Relaxed point defects in LiAl3Ga2O8 (P4332)

Each is one defect in a periodic cell, named by the atoms that it adds and removes. Nearby atoms may have rearranged, and its site needn't be the most stable one. Unless it was free, the lattice is the bulk crystal's, which may come from another functional.

One interstitial H atom (Al24Ga16HLi8O64, charge +1), loosely relaxed in r2SCAN:
113
Lattice="8.0143 8.0143 0 8.0143 0 -8.0143 0 8.0143 -8.0143" pbc="T T T"
Ga 10.127 10.145 -14.11
Ga 14.006 14.044 -14.036
H 9.031 8.204 -13.812
Al 6.975 9.009 -13.068
O 8.924 8.966 -13.135
O 12.914 12.916 -13.057
Al 13.066 11.067 -13.021
Al 11.018 13.082 -12.986
O 6.987 7.122 -12.897
O 11.124 11.141 -12.921
Li 9.01 6.75 -12.813
Ga 8.018 12.022 -12.02
O 7.158 8.925 -11.154
O 10.871 9.119 -11.086
O 12.891 10.985 -11.131
O 10.968 12.918 -11.14
Al 6.992 6.976 -11.045
O 8.906 7.131 -10.964
O 9.108 10.88 -10.956
Al 11.047 11.023 -10.989
Li 13.013 13.027 -11.017
O 7.044 5.134 -10.916
O 5.113 7.069 -10.902
Al 9.055 8.955 -10.923
Ga 10.022 5.988 -9.992
Ga 6.033 10.019 -10.035
Ga 14.026 10.015 -10.035
Ga 10.008 14.03 -10.013
O 7.113 3.131 -9.064
O 6.907 6.922 -9.12
Al 4.965 7.023 -9.052
Al 12.983 7.019 -9.057
O 8.975 9.14 -9.092
O 7.132 11.149 -9.06
O 10.896 11.065 -9.145
Al 9.008 2.983 -8.997
Al 6.966 4.977 -9.018
O 5.117 5.129 -8.98
Li 3.008 9.025 -9.026
Li 11.025 9.026 -9.002
Al 9.015 10.994 -8.967
Al 6.98 12.998 -9.016
O 8.907 4.917 -8.92
O 3.11 6.988 -8.895
O 11.137 6.983 -8.908
O 5.061 8.918 -8.905
O 13.052 8.914 -8.907
O 8.919 12.952 -8.896
Ga 15.988 8.026 -8.055
Ga 3.985 4.028 -8.011
Ga 12.02 4.036 -8.014
Ga 7.995 8 -8.003
O 9.036 3.136 -7.148
O 7.126 5.054 -7.127
O 4.906 7.126 -7.112
O 12.916 7.122 -7.116
Al 5.026 9.065 -7.054
Al 13.004 9.062 -7.062
O 9.052 11.135 -7.128
O 7.139 13.083 -7.115
Li 7.002 3.013 -7.025
Al 8.971 5.029 -6.982
O 9.134 6.909 -7.045
Al 2.986 7.056 -7.004
Al 10.98 7.057 -7.012
O 3.132 8.909 -6.984
O 11.122 8.905 -6.979
Li 7.016 11.027 -7.008
Al 8.975 13.018 -6.961
O 6.881 0.965 -6.901
O 4.963 2.896 -6.912
O 2.884 5.133 -6.912
O 10.914 5.115 -6.914
O 1.103 7.011 -6.943
O 6.905 8.991 -6.89
O 4.962 10.913 -6.903
Ga 6.005 6.029 -6.025
Ga 10.025 10.033 -5.998
O 5.092 1.105 -5.112
O 1.115 4.93 -5.119
O 4.908 4.893 -5.056
O 9.123 4.971 -5.134
O 3.023 6.89 -5.105
O 11.051 6.905 -5.118
O 5.103 9.124 -5.111
O 6.91 2.875 -4.979
Al 5.047 3.047 -5.016
Al 3.024 5.032 -4.973
Li 9.013 7.023 -5.009
Al 7.047 9.021 -5.042
O 6.889 10.915 -4.971
O 3.116 3.108 -4.909
O 6.973 7.127 -4.894
O 8.895 9.064 -4.899
Ga 3.997 0.017 -4.013
Ga 4.022 8.023 -4.02
Ga 8.01 11.992 -3.981
O 4.902 2.969 -3.121
O 2.974 4.903 -3.124
O 7.11 8.92 -3.106
O 2.883 1.12 -3.036
Al 3.049 3.008 -2.968
Li 5.016 5.013 -3.006
Al 7.012 6.981 -3.049
O 8.905 7.14 -2.969
Al 9.05 8.986 -3.009
O 1.107 2.907 -2.901
O 7.057 5.132 -2.898
O 5.117 7.051 -2.89
O 0.962 1.131 -1.109
O 2.896 3.056 -1.118
O 6.911 6.918 -1.11
O 5.135 5.127 -0.967

One interstitial H atom (Al24Ga16HLi8O64, charge -1), loosely relaxed in r2SCAN:
113
Lattice="8.0143 8.0143 0 8.0143 0 -8.0143 0 8.0143 -8.0143" pbc="T T T"
Ga 8.11 8.093 -15.95
Ga 12.022 12.026 -16.022
H 9.024 9.009 -15.037
Ga 9.938 9.923 -14.122
Ga 14.019 14.024 -14.05
Al 7.043 9.008 -13.056
O 12.909 12.886 -13.083
Li 9.021 7.016 -13.046
Al 13.044 11.035 -13.048
O 11.094 11.078 -12.966
Al 11.011 13.029 -13.01
O 6.97 7.105 -12.909
O 8.872 9.058 -12.811
Ga 8.037 12.006 -12.017
Ga 12.03 16.02 -12.033
O 10.978 12.896 -11.159
Al 7.01 6.967 -11.065
O 7.089 8.895 -11.101
O 12.899 10.965 -11.15
O 8.903 7.119 -10.977
Al 9.048 8.967 -11.005
O 10.907 9.105 -11.046
Al 11.049 10.997 -11.016
Li 13.02 13.005 -11.039
O 7.038 5.121 -10.932
O 5.112 7.023 -10.911
O 9.119 10.917 -10.909
Ga 10.024 6.002 -10.024
Ga 6.021 10.012 -10.03
Ga 14.039 9.994 -10.041
Ga 10.008 14.006 -10.02
O 10.92 11.046 -9.151
O 7.119 3.122 -9.074
O 6.915 6.899 -9.131
Al 4.981 6.995 -9.063
O 8.981 9.128 -9.125
O 7.125 11.138 -9.059
Al 9.022 2.973 -9.001
O 8.91 4.93 -8.955
Al 6.982 4.965 -9.035
O 5.133 5.097 -9.005
Al 13.017 7.021 -9.048
Li 2.998 9.006 -9.013
Li 11.032 9.009 -9.031
Al 9.023 10.979 -8.992
Al 6.997 13.002 -9.009
O 3.136 6.957 -8.924
O 11.153 6.972 -8.919
O 5.071 8.889 -8.912
O 13.05 8.912 -8.907
O 8.929 12.897 -8.93
Ga 8.007 7.99 -8.039
Ga 12.025 12.016 -8.022
O 9.07 3.22 -7.172
O 7.133 5.053 -7.14
O 1.158 6.781 -7.066
O 9.144 6.905 -7.062
O 4.943 7.075 -7.135
O 12.912 7.101 -7.117
Al 5.043 9.034 -7.064
O 9.062 11.111 -7.141
O 7.138 13.032 -7.117
Li 7.033 2.985 -7.021
Al 8.981 5.026 -6.997
Al 2.987 7.031 -7.022
Al 10.995 7.038 -7.022
O 3.238 8.86 -6.976
O 11.127 8.889 -6.982
Al 13.007 9.05 -7.047
Li 7.013 11.019 -7.02
Al 8.998 12.99 -6.98
O 6.798 0.946 -6.871
O 4.964 2.883 -6.902
O 2.941 5.075 -6.909
O 10.93 5.121 -6.927
O 6.922 8.968 -6.903
O 5 10.893 -6.926
Ga 6.016 6.007 -6.019
Ga 10.041 10.026 -6.005
O 5.087 1.107 -5.088
O 1.128 4.948 -5.132
O 9.119 4.983 -5.137
O 3.062 6.882 -5.12
O 11.06 6.879 -5.125
Al 7.052 9.009 -5.052
O 5.135 9.104 -5.114
O 6.896 2.897 -4.969
Al 5.052 3.036 -5.008
O 4.92 4.884 -5.038
Al 3.022 5.038 -4.98
Li 9.022 6.998 -5.013
O 6.893 10.906 -4.984
O 3.119 3.103 -4.912
O 6.987 7.111 -4.892
O 8.903 9.051 -4.919
Ga 4.027 8.023 -4.024
Ga 8.02 12.012 -4.014
O 2.899 1.114 -3.066
O 4.897 2.98 -3.111
O 2.994 4.906 -3.132
O 7.115 8.912 -3.136
Al 3.05 3.008 -2.978
Li 5.026 5.012 -3.004
Al 7.035 6.982 -3.028
O 8.926 7.124 -2.998
Al 9.065 8.984 -3.039
O 1.122 2.929 -2.943
O 7.068 5.132 -2.894
O 5.136 7.053 -2.884
O 0.959 1.145 -1.235
O 2.91 3.048 -1.134
O 6.954 6.938 -1.078
O 5.146 5.122 -0.961

One interstitial H atom (Al48Ga32HLi16O128, atomic moments summing to 0.7 μB), relaxed in r2SCAN:
225
Lattice="8.0143 -8.0143 -8.0143 8.0143 8.0143 -8.0143 8.0143 -8.0143 8.0143" pbc="T T T"
Li 17.029 -1.004 -13.022
O 14.991 -0.893 -12.902
Ga 12.028 0.008 -12.027
O 18.996 -3.115 -11.138
Al 15.025 -1.038 -11.053
O 15.122 0.899 -11.113
O 12.904 2.97 -11.127
Al 11.057 -5.008 -10.986
Al 19.071 -5.01 -10.981
Li 13.024 -3.006 -11.019
Al 11.056 3.006 -10.982
O 15.065 -2.886 -10.91
O 13.13 -0.967 -10.9
Ga 18.023 -2.016 -10.005
Ga 10.007 6.001 -10.006
O 16.992 -6.894 -9.125
O 10.911 -4.973 -9.136
O 18.925 -4.971 -9.134
O 15.136 -4.89 -9.054
O 14.924 -1.105 -9.114
Al 12.986 -1.002 -9.053
O 10.912 3.043 -9.134
Al 9.015 -5.037 -8.987
Al 17.03 -5.046 -8.978
Al 14.989 -3.043 -9.015
O 13.142 -2.897 -8.977
Li 11.019 1.002 -9.016
Al 9.017 2.966 -8.982
O 13.069 -7.121 -8.898
O 21.072 -7.122 -8.9
O 16.928 -3.108 -8.913
O 11.138 -1.038 -8.909
O 13.059 0.893 -8.897
Ga 12.011 -3.997 -8.004
Ga 16.017 -0.011 -8.021
O 9.068 -4.862 -7.134
O 17.068 -4.9 -7.131
O 7.131 -2.96 -7.121
O 15.146 -2.967 -7.12
O 12.922 -0.899 -7.115
Al 13.023 1.039 -7.05
O 9.052 3.107 -7.133
O 7.128 5.043 -7.122
O 9.137 6.865 -7.065
Al 10.991 -8.988 -7.012
Al 18.994 -8.982 -7.012
O 11.166 -7.134 -6.959
O 19.135 -7.133 -6.976
H 9.032 -7.019 -7.022
Al 13.039 -6.976 -7.05
Al 21.022 -6.976 -7.048
Li 7.011 -5.008 -7.012
Li 15.029 -5.007 -7.011
Al 8.979 -2.989 -6.977
Al 16.993 -3.005 -6.975
O 9.136 -1.103 -7.048
Al 10.985 -0.962 -7.013
O 11.128 0.885 -6.975
Al 8.979 4.993 -6.975
O 22.895 -7.065 -6.891
O 14.925 -7.049 -6.891
O 12.989 -5.126 -6.903
O 20.992 -5.128 -6.904
O 10.921 -2.897 -6.909
O 6.903 0.964 -6.893
O 14.917 0.964 -6.894
O 12.987 2.886 -6.904
O 10.922 5.101 -6.908
Ga 10.04 -5.986 -5.986
Ga 18.039 -6 -5.999
Ga 14.014 -1.994 -6.022
Ga 10.028 2.011 -5.999
O 11.055 -9.137 -5.117
O 19.07 -9.135 -5.116
O 13.132 -6.909 -5.107
O 21.13 -6.909 -5.104
O 9.125 -3.04 -5.126
O 17.139 -3.044 -5.128
O 11.058 -1.117 -5.117
O 5.112 1.104 -5.111
O 13.123 1.104 -5.112
O 9.124 4.963 -5.127
Al 11.019 -10.985 -4.971
Al 19.033 -10.982 -4.972
Li 17.03 -9.016 -5.009
Al 7.041 -7.012 -5.038
Al 15.066 -7.014 -5.043
O 6.891 -5.117 -4.972
O 14.911 -5.118 -4.97
Al 5.042 -4.972 -5.008
Al 13.065 -4.97 -5.007
O 12.915 -3.123 -5.045
Al 11.02 -2.963 -4.969
Li 9.016 -1 -5.007
Li 17.029 -1.004 -5.011
Al 7.049 1.001 -5.046
O 6.893 2.896 -4.97
Al 5.046 3.043 -5.01
O 14.99 -8.909 -4.89
O 8.894 -6.96 -4.862
O 16.912 -6.975 -4.899
O 11.127 -4.901 -4.902
O 19.133 -4.906 -4.906
O 6.975 -0.893 -4.89
O 14.988 -0.893 -4.893
O 8.897 1.04 -4.9
O 11.122 3.105 -4.906
Ga 16.036 -12.027 -4
Ga 12.032 -8.004 -4.018
Ga 8.025 -4.018 -3.996
Ga 16.04 -4.016 -3.997
Ga 4.019 0.009 -4.019
Ga 12.031 0.011 -4.016
Ga 8.022 3.995 -3.995
O 18.999 -11.127 -3.124
O 15.13 -7.115 -3.106
O 12.906 -5.045 -3.112
O 10.984 -3.112 -3.122
O 18.996 -3.113 -3.123
O 7.115 0.9 -3.108
O 15.124 0.898 -3.115
O 4.89 2.967 -3.115
O 12.905 2.967 -3.113
Li 13.022 -11.02 -3.004
Al 15.026 -9.052 -3.043
O 8.907 -8.898 -2.96
O 16.922 -8.897 -2.969
Al 17.068 -7.05 -3.005
Al 9.051 -7.049 -2.99
O 10.903 -6.904 -3.039
O 18.914 -6.904 -3.041
Al 11.059 -5.008 -2.963
Li 5.009 -3.004 -3.006
Li 13.023 -3.005 -3.005
Al 7.013 -1.039 -3.043
Al 15.025 -1.041 -3.048
O 8.908 -0.883 -2.967
Al 9.053 0.965 -3.005
O 10.9 1.11 -3.043
O 15.062 -10.9 -2.898
O 13.13 -8.978 -2.886
O 9.119 -5.106 -2.895
O 17.132 -5.112 -2.904
O 7.051 -2.887 -2.898
O 15.062 -2.889 -2.899
O 5.118 -0.963 -2.886
O 13.129 -0.966 -2.888
O 9.118 2.903 -2.902
Ga 18.024 -10.025 -1.997
Ga 6.017 -6.018 -2.01
Ga 14.034 -6.022 -2.014
Ga 10.006 -2.014 -1.994
Ga 6.023 1.996 -2.015
O 14.923 -9.115 -1.104
O 8.979 -6.892 -1.103
O 16.993 -6.894 -1.111
O 10.911 -4.97 -1.117
O 6.913 -1.104 -1.104
O 14.919 -1.109 -1.108
O 15.135 -12.902 -1.037
Al 14.99 -11.053 -1.002
O 13.142 -10.91 -0.963
Al 12.985 -9.015 -1.039
Li 11.021 -7.011 -1
Al 9.015 -5.043 -0.961
O 7.12 -4.889 -1.039
O 15.135 -4.893 -1.04
Al 6.976 -3.042 -1.002
Al 14.988 -3.048 -1.004
O 5.129 -2.897 -0.966
O 13.141 -2.898 -0.965
Al 4.975 -1.002 -1.038
Al 12.98 -1.003 -1.041
Li 3.006 1.002 -1.004
Li 11.017 1.001 -1.003
O 16.927 -11.112 -0.906
O 11.138 -9.053 -0.893
O 13.061 -7.121 -0.883
O 8.913 -3.106 -0.899
O 16.927 -3.114 -0.904
O 3.125 -1.036 -0.894
O 11.135 -1.04 -0.893
Ga 12.01 -12.009 0.009
Ga 16.017 -8.021 -0.011
Ga 4.001 -3.999 0.009
Ga 12.012 -3.997 0.011
Ga 8.006 -0.011 -0.011
Ga 16.004 -0.023 -0.024
O 12.92 -8.914 0.9
O 9.053 -4.899 0.885
O 7.131 -2.969 0.894
O 4.916 -0.906 0.898
O 12.915 -0.904 0.898
O 9.134 -9.125 0.964
Al 10.982 -8.979 1.002
O 11.128 -7.131 1.039
Al 13.023 -6.976 0.965
Li 7.012 -5.009 1.002
Li 15.024 -5.011 1.001
Al 8.978 -3.005 1.039
O 9.133 -1.111 0.965
O 10.917 -10.917 1.105
O 12.984 -5.128 1.11
O 10.916 -2.905 1.104
Ga 14.012 -10.006 1.995
Ga 10.028 -5.999 2.011
Ga 6.003 -1.997 1.996
Ga 14.014 -1.993 1.994
O 11.057 -9.135 2.897
O 9.124 -3.042 2.886
O 12.913 -11.139 2.967
Al 11.019 -10.982 3.044
Al 7.046 -7.012 2.965
O 6.893 -5.117 3.043
Al 5.046 -4.972 3.006
O 4.9 -3.125 2.97
O 12.914 -3.124 2.967
O 8.896 -6.976 3.107
O 11.123 -4.906 3.104
O 8.907 -8.9 5.042
Al 9.052 -7.049 4.993
O 10.901 -6.904 4.964
O 9.119 -5.105 5.102
Ga 6.022 -6.021 6.001
O 8.961 -6.89 6.865
